Relaxed crystal structures

OF (C2), relaxed in r2SCAN+rVV10:
{"group": "C2", "cell": {"a": 8.755, "b": 3.729, "c": 3.393, "beta": 78.23}, "sites": [["O", "4c", 0.0659, 0, 0.0177], ["F", "4c", 0.1612, 0.296, -0.2729]]}

OF (C2), relaxed in PBE0:
{"group": "C2", "cell": {"a": 9.241, "b": 4.191, "c": 4.406, "beta": 71.44}, "sites": [["O", "4c", 0.0657, 0, 0.0019], ["F", "4c", 0.154, 0.2443, -0.23]]}

(NO)(BF4) (P212121), relaxed in r2SCAN+rVV10:
{"group": "P2_12_12_1", "cell": {"a": 7.463, "b": 6.29, "c": 6.735}, "sites": [["N", "4a", 0.26, 0.2327, 0.464], ["O", "4a", 0.1267, 0.2184, 0.4058], ["B", "4a", 0.1062, 0.2562, 0.9252], ["F", "4a", 0.2525, 0.2076, 0.8017], ["F", "4a", -0.0406, 0.3161, 0.8094], ["F", "4a", 0.0667, 0.0776, 0.0409], ["F", "4a", 0.1515, 0.4253, 0.0522]]}

LiBe5NOF12 (P1), relaxed in r2SCAN+rVV10:
{"group": "P1", "cell": {"a": 6.41, "b": 6.722, "c": 7.056, "alpha": 103.33, "beta": 116.36, "gamma": 109.87}, "sites": [["Li", "1a", 0.6827, 0.3382, 0.8716], ["Be", "1a", 0.472, 0.7489, 0.2404], ["Be", "1a", 0.4304, 0.6316, 0.817], ["Be", "1a", 0.7336, 0.4654, 0.3309], ["Be", "1a", 0.2749, 0.8441, 0.5165], ["Be", "1a", 0.8912, 0.247, 0.6123], ["F", "1a", 0.5002, 0.5245, 0.2399], ["F", "1a", 0.7097, 0.3505, 0.4939], ["F", "1a", 0.4761, 0.791, 0.6949], ["F", "1a", 0.1568, 0.386, 0.6258], ["F", "1a", 0.2509, 0.7363, 0.2802], ["F", "1a", 0.7211, 0.2908, 0.1362], ["F", "1a", 0.384, 0.7511, 0], ["F", "1a", 0.6719, 0.6072, -0.0629], ["F", "1a", 0.3667, 1.1002, 0.5968], ["F", "1a", 0.7473, -0.0199, 0.4364], ["F", "1a", -0.0609, 0.2818, 0.8498], ["F", "1a", 0, 0.703, 0.4775], ["N", "1a", 0.0839, 0.2649, 0.2252], ["O", "1a", 0.0376, 0.0842, 0.177]]}

(NO)(BF3)(B2F7) (P1), relaxed in r2SCAN+rVV10:
{"group": "P1", "cell": {"a": 4.866, "b": 6.666, "c": 6.339, "alpha": 74.85, "beta": 74.7, "gamma": 104.59}, "sites": [["B", "1a", 0, 0, 0], ["B", "1a", 0.8003, 0.4275, 0.0024], ["B", "1a", 0.6946, 0.6672, 0.61], ["F", "1a", 0.1552, 0.1081, 0.1026], ["F", "1a", 0.1323, 1.0183, 0.7827], ["F", "1a", 0.8339, 0.2859, 0.8802], ["F", "1a", 0.725, 0.8563, 0.1244], ["F", "1a", 0.6007, 0.3166, 0.2298], ["F", "1a", 0.9866, 0.6905, 0.4923], ["F", "1a", 0.0718, 0.5571, -0.0006], ["F", "1a", 0.4833, 0.497, 0.5972], ["F", "1a", 0.6366, 0.8554, 0.5906], ["F", "1a", 0.6631, 0.5762, 0.8858], ["N", "1a", 0.1872, 0.4372, 0.3506], ["O", "1a", 0.0115, 0.2815, 0.4566]]}

(NO)(PF5)(PF6) (P1), relaxed in r2SCAN+rVV10:
{"group": "P1", "cell": {"a": 5.153, "b": 5.137, "c": 7.512, "alpha": 81.26, "beta": 102.66, "gamma": 90.79}, "sites": [["P", "1a", 0.226, 0.113, 0.188], ["P", "1a", 0.5798, 0.8464, 0.7436], ["F", "1a", 0.122, 0.0045, 0.999], ["F", "1a", 0.3178, 0.2221, 0.3854], ["F", "1a", 0.3095, 0.7494, 0.6427], ["F", "1a", 0.4704, 0.2551, 0.1193], ["F", "1a", -0.0294, -0.0218, 0.2661], ["F", "1a", 0.0411, 0.379, 0.1095], ["F", "1a", 0.4007, 0.8488, 0.2758], ["F", "1a", 0.7748, 0.008, 0.6412], ["F", "1a", 0.6453, 0.7626, 0.9535], ["F", "1a", 0.4451, 0.1107, 0.7615], ["F", "1a", -0.2787, 0.586, 0.716], ["N", "1a", -0.0248, 0.545, 0.3605], ["O", "1a", 0.7805, 0.4863, 0.3783]]}

CaP3NOF18 (P1), relaxed in r2SCAN+rVV10:
{"group": "P1", "cell": {"a": 7.234, "b": 6.933, "c": 6.831, "alpha": 101.47, "beta": 83.18, "gamma": 96.09}, "sites": [["Ca", "1a", 0.0069, -0.1313, -0.1215], ["P", "1a", 0.5, 0, 0.0022], ["P", "1a", 0.1072, 0.3999, -0.209], ["P", "1a", -0.0877, -0.2068, 0.4134], ["F", "1a", 0.2812, 0.0417, -0.0142], ["F", "1a", 0.0046, 0.2036, -0.1327], ["F", "1a", 0.0082, -0.1141, 0.2183], ["F", "1a", 0.7159, -0.0401, 0.0251], ["F", "1a", 0.2028, 0.6088, -0.275], ["F", "1a", -0.0089, 0.3553, 0.6026], ["F", "1a", 0.4828, 0.1246, 0.2336], ["F", "1a", 0.0339, 0.6077, 0.3382], ["F", "1a", 0.2738, 0.2839, 0.6614], ["F", "1a", 0.5123, -0.1206, -0.2205], ["F", "1a", -0.0574, 0.53, -0.0781], ["F", "1a", -0.1693, -0.2939, 0.6163], ["F", "1a", 0.4255, -0.1948, 0.0883], ["F", "1a", 0.2242, 0.4469, -0.0177], ["F", "1a", -0.1987, -0.0177, 0.49], ["F", "1a", 0.5714, 0.2005, -0.0715], ["F", "1a", -0.2548, 0.6801, 0.2949], ["F", "1a", 0.0883, -0.0944, 0.539], ["N", "1a", 0.3014, 0.381, 0.3073], ["O", "1a", 0.3964, 0.5101, 0.3358]]}

CaP3NOF18 (P3), relaxed in r2SCAN+rVV10:
{"group": "P3", "cell": {"a": 8.769, "c": 4.722}, "sites": [["Ca", "1a", 0, 0, 0.0012], ["P", "3d", 0.3098, -0.0333, 0.5], ["F", "3d", 0.2319, 0.0669, 0.715], ["F", "3d", 0.127, -0.1021, 0.3092], ["F", "3d", 0.4825, 0.0444, 0.6981], ["F", "3d", 0.3804, -0.1212, 0.2896], ["F", "3d", 0.397, 0.1464, 0.3179], ["F", "3d", 0.21, -0.202, 0.6918], ["N", "1c", "2/3", "1/3", 0.7922], ["O", "1c", "2/3", "1/3", 0.0192]]}

CaP3NOF18 (P1), relaxed in r2SCAN+rVV10:
{"group": "P1", "cell": {"a": 8.912, "b": 7.982, "c": 4.629, "alpha": 90.72, "beta": 88.81, "gamma": 113.83}, "sites": [["Ca", "1a", -0.0069, -0.0389, 0.0247], ["P", "1a", 0.3047, -0.0391, 0.6263], ["P", "1a", -0.014, 0.3432, 0.5438], ["P", "1a", -0.3124, -0.2901, 0.418], ["F", "1a", 0.2548, 0.1165, 0.7989], ["F", "1a", 0.146, -0.1919, 0.7933], ["F", "1a", 0.1817, -0.033, 0.3679], ["F", "1a", 0.3408, -0.1891, 0.4586], ["F", "1a", 0.4536, 0.1261, 0.4736], ["F", "1a", 0.419, -0.036, 0.8905], ["F", "1a", -0.0779, 0.1518, 0.7425], ["F", "1a", 0.0455, 0.2311, 0.2961], ["F", "1a", -0.0855, 0.4341, 0.7965], ["F", "1a", 0.0388, 0.5168, 0.347], ["F", "1a", -0.196, 0.2586, 0.403], ["F", "1a", 0.1577, 0.4102, 0.6918], ["F", "1a", -0.1308, -0.1907, 0.5813], ["F", "1a", -0.2644, -0.0931, 0.2523], ["F", "1a", -0.3387, -0.4796, 0.5656], ["F", "1a", -0.4738, -0.3809, 0.2411], ["F", "1a", -0.2046, -0.3367, 0.1529], ["F", "1a", -0.3945, -0.2282, 0.6763], ["N", "1a", 0.658, 0.2402, 0.9672], ["O", "1a", 0.5985, 0.3293, 0.0209]]}
